Relaxed structures: Pnma Sb2Se3(100) on P4mm BaTiO3(100)

1 cell of Sb2Se3(100) on 3 of BaTiO3(100), with [010] along [001]; the film is strained by +2.5% and +1.2% in the plane and −1.5% along its normal. The learned potential PET-MAD placed the film on the substrate, for up to three pairs of terminations. DFT then relaxed up to 6 Å on each side of the interface, with the rest of the substrate held and the rest of the film rigid, and the same atoms of each slab alone.

The interface (15 Ba, 45 O, 16 Sb, 24 Se and 15 Ti atoms), relaxed in r2SCAN+rVV10:
115
Lattice="0 4.0379 0 -11.9285 0 0 0 0 57.6" pbc="T T F"
O -11.832 1.929 7.123
O -7.856 1.929 7.123
O -3.88 1.929 7.123
O -9.893 3.887 7.145
O -5.917 3.887 7.145
O -1.941 3.887 7.145
Ti -10.016 2.096 7.255
Ti -6.04 2.096 7.255
Ti -2.064 2.096 7.255
Ba -7.971 0.009 9.056
Ba -3.995 0.009 9.056
Ba -0.019 0.009 9.056
O -9.918 1.966 9.135
O -5.942 1.966 9.135
O -1.965 1.966 9.135
O -11.88 1.962 11.123
O -7.904 1.962 11.123
O -3.928 1.962 11.123
Ti -10.009 2.101 11.141
Ti -6.033 2.101 11.141
Ti -2.057 2.101 11.141
O -9.921 3.935 11.125
O -5.945 3.935 11.125
O -1.969 3.935 11.125
Ba -7.952 0.013 13.109
Ba -3.976 0.013 13.109
Ba 0 0.013 13.109
O -9.94 1.974 13.109
O -5.964 1.974 13.109
O -1.988 1.974 13.109
O -7.952 1.974 15.097
O -3.976 1.974 15.097
O 0 1.974 15.097
Ti -9.94 2.087 15.097
Ti -5.964 2.087 15.097
Ti -1.988 2.087 15.097
O -9.94 3.953 15.097
O -5.964 3.953 15.097
O -1.988 3.953 15.097
Ba -7.952 0.013 17.085
Ba -3.976 0.013 17.085
Ba 0 0.013 17.085
O -9.94 1.974 17.085
O -5.964 1.974 17.085
O -1.988 1.974 17.085
O -7.952 1.974 19.073
O -3.976 1.974 19.073
O 0 1.974 19.073
Ti -9.94 2.087 19.073
Ti -5.964 2.087 19.073
Ti -1.988 2.087 19.073
O -9.94 3.953 19.073
O -5.964 3.953 19.073
O -1.988 3.953 19.073
Ba -11.927 0.011 21.037
Ba -7.956 0.011 21.044
Ba -3.98 0.011 21.042
O -9.935 1.975 21.037
O -5.962 1.975 21.046
O -1.986 1.973 21.032
O -11.916 1.98 23.057
O -7.947 1.979 23.071
O -3.973 1.983 23.071
Ti -9.961 2.073 23.102
Ti -5.978 2.075 23.105
Ti -1.991 2.074 23.086
O -9.939 3.971 23.079
O -5.965 3.969 23.088
O -1.978 3.974 23.061
Ba -3.942 0.019 24.943
Ba -7.973 0.015 24.951
Ba -0.016 0.018 24.977
O -9.942 1.974 24.988
O -5.99 1.97 25.007
O -1.964 1.975 24.957
Se -4.321 2.049 27.794
Sb -6.109 0.045 28.528
Se -1.303 0.025 28.519
Se -8.07 2.047 29.544
Sb -2.527 2.044 29.77
Sb -10.426 0.035 30.554
Se -5.131 0.03 30.905
Se -11.823 2.05 31.643
Sb -7.019 2.038 31.936
Se -8.875 0.029 32.682
Se -2.89 2.066 33.592
Sb -1.074 0.073 34.359
Se -5.885 0.053 34.58
Se -11.07 2.065 35.404
Sb -4.508 2.07 35.7
Sb -8.656 0.058 36.444
Se -2.118 0.061 36.733
Se -7.295 2.074 37.573
Sb -0.172 2.059 37.786
Se -10.287 0.064 38.551
Se -4.32 2.087 39.498
Sb -6.136 0.042 40.268
Se -1.323 0.057 40.48
Se -8.081 2.076 41.313
Sb -2.692 2.082 41.601
Sb -10.479 0.051 42.353
Se -5.095 0.045 42.644
Se -11.843 2.069 43.48
Sb -7.04 2.081 43.688
Se -8.855 0.046 44.461
Se -2.89 2.066 45.407
Sb -1.058 0.045 46.209
Se -5.89 0.045 46.46
Se -11.072 2.063 47.218
Sb -4.44 2.066 47.533
Sb -8.434 0.044 48.422
Se -2.162 0.04 48.544
Se -7.206 2.06 49.646
Sb -0.076 2.068 49.602
Se -10.281 0.045 50.422

The strained slab of Pnma Sb2Se3(100) alone (16 Sb and 24 Se atoms), relaxed in r2SCAN+rVV10:
40
Lattice="0 4.0379 0 -11.9285 0 0 0 0 35.84" pbc="T T F"
Se -4.347 2.122 6.57
Se -1.3 0.101 7.334
Sb -6.076 0.104 7.373
Se -8.132 2.12 8.428
Sb -2.51 2.12 8.576
Sb -10.443 0.104 9.418
Se -5.16 0.102 9.765
Se -11.894 2.121 10.48
Sb -7.068 2.116 10.777
Se -8.926 0.102 11.561
Se -2.904 2.136 12.467
Sb -1.088 0.143 13.235
Se -5.9 0.123 13.456
Se -11.085 2.136 14.28
Sb -4.522 2.141 14.576
Sb -8.671 0.128 15.32
Se -2.133 0.131 15.608
Se -7.309 2.144 16.449
Sb -0.187 2.13 16.662
Se -10.302 0.135 17.427
Se -4.335 2.157 18.374
Sb -6.151 0.113 19.144
Se -1.338 0.127 19.356
Se -8.096 2.147 20.189
Sb -2.707 2.153 20.476
Sb -10.494 0.121 21.229
Se -5.11 0.116 21.519
Se -11.858 2.14 22.356
Sb -7.055 2.151 22.564
Se -8.87 0.117 23.337
Se -2.904 2.136 24.282
Sb -1.073 0.116 25.085
Se -5.905 0.116 25.336
Se -11.087 2.134 26.093
Sb -4.455 2.137 26.409
Sb -8.448 0.115 27.297
Se -2.177 0.111 27.42
Se -7.221 2.131 28.522
Sb -0.091 2.139 28.478
Se -10.296 0.116 29.298

The interface (15 Ba, 45 O, 16 Sb, 24 Se and 15 Ti atoms), relaxed in r2SCAN+rVV10:
115
Lattice="0 4.0379 0 -11.9285 0 0 0 0 56" pbc="T T F"
O -9.947 1.968 6.643
O -5.971 1.968 6.643
O -1.995 1.968 6.643
Ba -11.919 0.02 6.689
Ba -7.943 0.02 6.689
Ba -3.966 0.02 6.689
Ti -9.925 2.074 8.536
Ti -5.949 2.074 8.536
Ti -1.972 2.074 8.536
O -9.943 3.969 8.546
O -5.966 3.969 8.546
O -1.99 3.969 8.546
O -7.961 1.98 8.554
O -3.985 1.98 8.554
O -0.009 1.98 8.554
Ba -11.925 0.014 10.594
Ba -7.949 0.014 10.594
Ba -3.973 0.014 10.594
O -9.943 1.972 10.583
O -5.966 1.972 10.583
O -1.99 1.972 10.583
O -7.952 1.974 12.554
O -3.976 1.974 12.554
O 0 1.974 12.554
Ti -9.94 2.087 12.554
Ti -5.964 2.087 12.554
Ti -1.988 2.087 12.554
O -9.94 3.953 12.554
O -5.964 3.953 12.554
O -1.988 3.953 12.554
Ba -7.952 0.013 14.542
Ba -3.976 0.013 14.542
Ba 0 0.013 14.542
O -9.94 1.974 14.542
O -5.964 1.974 14.542
O -1.988 1.974 14.542
O -7.952 1.974 16.53
O -3.976 1.974 16.53
O 0 1.974 16.53
Ti -9.94 2.087 16.53
Ti -5.964 2.087 16.53
Ti -1.988 2.087 16.53
O -9.94 3.953 16.53
O -5.964 3.953 16.53
O -1.988 3.953 16.53
Ba -7.952 0.013 18.518
Ba -3.976 0.013 18.518
Ba 0 0.013 18.518
O -9.94 1.974 18.518
O -5.964 1.974 18.518
O -1.988 1.974 18.518
O -7.983 1.967 20.508
O -4.015 1.967 20.496
O -0.048 1.965 20.507
Ti -9.885 2.098 20.512
Ti -5.903 2.103 20.475
Ti -1.924 2.104 20.485
O -9.957 3.935 20.502
O -5.973 3.942 20.495
O -2.002 3.942 20.505
Ba -7.93 0.011 22.542
O -9.975 1.946 22.478
O -5.96 1.97 22.487
O -2.022 1.976 22.504
Ba -11.911 0.008 22.599
Ba -3.956 0.015 22.558
Ti -9.801 2.101 24.411
Ti -5.884 2.109 24.351
Ti -1.963 2.098 24.378
O -9.961 3.891 24.444
O -5.99 3.902 24.442
O -7.986 1.945 24.455
O -4.058 1.928 24.52
O -0.141 1.931 24.545
O -2.057 3.901 24.508
Se -10.05 1.843 27.019
Sb -11.801 3.862 27.28
Se -7.092 3.877 27.551
Se -2.098 1.856 28.473
Sb -7.899 1.861 29.089
Sb -4.119 3.87 29.396
Se -11.084 3.878 29.793
Se -5.62 1.857 30.601
Sb -0.899 1.858 30.806
Se -2.801 3.877 31.619
Se -8.738 1.859 32.537
Sb -6.922 3.852 33.305
Se -11.734 3.872 33.526
Se -4.99 1.86 34.35
Sb -10.357 1.855 34.646
Sb -2.576 3.867 35.39
Se -7.967 3.864 35.678
Se -1.215 1.851 36.519
Sb -6.021 1.866 36.731
Se -4.207 3.861 37.497
Se -10.169 1.839 38.444
Sb -0.057 3.883 39.214
Se -7.172 3.869 39.426
Se -2.001 1.849 40.259
Sb -8.541 1.843 40.546
Sb -4.4 3.874 41.299
Se -10.944 3.88 41.589
Se -5.763 1.856 42.426
Sb -0.96 1.844 42.634
Se -2.775 3.879 43.407
Se -8.738 1.859 44.352
Sb -6.907 3.88 45.155
Se -11.739 3.88 45.406
Se -4.992 1.862 46.163
Sb -10.289 1.859 46.479
Sb -2.354 3.881 47.367
Se -8.011 3.885 47.489
Sb -5.925 1.857 48.548
Se -1.126 1.865 48.592
Se -4.202 3.88 49.368
